Relaxed surfaces of In4As3Se (I-42m)

Miller indices refer to the conventional cell with roughly a = 6.3 Å, c = 12.6 Å. A slab's termination, or an adsorbate's site, needn't be the most stable one. Unless it was free, the lattice is the bulk crystal's, which may come from another functional.

A (101) slab with Se beyond the crystal's formula (As6In8Se3), relaxed in r2SCAN+rVV10:
17
Lattice="6.1808 0 0 -3.0904 6.9096 0 0 0 25.3962" pbc="T T F"
Se -0.149 5.536 7.443
As 0.131 1.219 8.38
In -1.122 3.474 8.539
In 1.555 6.262 9.234
As 2.952 4.071 10.003
In 1.495 1.896 10.52
As -0.028 6.832 11.335
In -1.697 4.869 11.991
Se -0.059 2.763 12.698
In 4.484 0.657 13.405
As 3.062 5.603 14.062
In 1.495 3.63 14.876
As 2.952 1.455 15.393
In -1.535 6.173 16.162
In 5.059 2.052 16.857
As 0.131 4.307 17.016
Se 2.941 6.899 17.954

A (101) slab with In2Se2 beyond the crystal's formula (As12In18Se6), relaxed in r2SCAN+rVV10:
36
Lattice="6.1808 0 0 0 13.8192 0 0 0 26.8194" pbc="T T F"
In 2.379 4.17 7.634
Se 6.026 8.13 7.968
Se 3.097 1.371 8.073
In 4.623 6.12 8.763
As 3.138 10.906 9.024
In 1.906 13.168 9.228
As 0.051 4.064 9.261
In 1.438 8.965 9.824
In 4.695 2.074 10.042
As 2.942 6.899 10.705
As 6.049 13.728 10.778
In 4.517 11.548 11.179
In 1.492 4.78 11.327
As 3.039 2.721 12.05
As 6.136 9.617 11.977
In 4.48 7.677 12.666
In 1.413 0.739 12.772
Se 6.055 5.527 13.41
Se 3.04 12.437 13.41
In 1.413 10.316 14.047
In 4.48 3.378 14.153
As 6.136 1.438 14.842
As 3.039 8.334 14.769
In 1.492 6.275 15.492
In 4.517 13.326 15.641
As 6.049 11.146 16.041
As 2.942 4.156 16.114
In 4.695 8.981 16.777
In 1.438 2.09 16.996
As 0.051 6.991 17.558
In 1.906 11.706 17.591
As 3.138 0.149 17.795
In 4.623 4.935 18.056
Se 3.097 9.683 18.747
Se 6.026 2.925 18.851
In 2.379 6.885 19.185

A (101) slab with In2Se beyond the crystal's formula (As6In10Se3), relaxed in r2SCAN+rVV10:
19
Lattice="6.1808 0 0 -3.0904 6.9096 0 0 0 29.6528" pbc="T T F"
In 1.825 2.847 8.869
Se 0.185 5.091 9.374
In 4.532 3.291 10.157
As 0.019 1.264 10.552
In 1.57 6.12 11.368
As 3.033 4.085 12.248
In 1.445 1.987 12.646
As -0.051 6.869 13.366
In -1.64 4.919 14.213
Se -0.06 2.763 14.826
In 4.54 0.607 15.44
As 3.04 5.566 16.287
In 1.445 3.539 17.007
As 3.033 1.441 17.405
In -1.52 6.315 18.285
As 0.019 4.262 19.101
In 4.532 2.234 19.496
Se 0.185 0.435 20.279
In 1.825 2.679 20.784
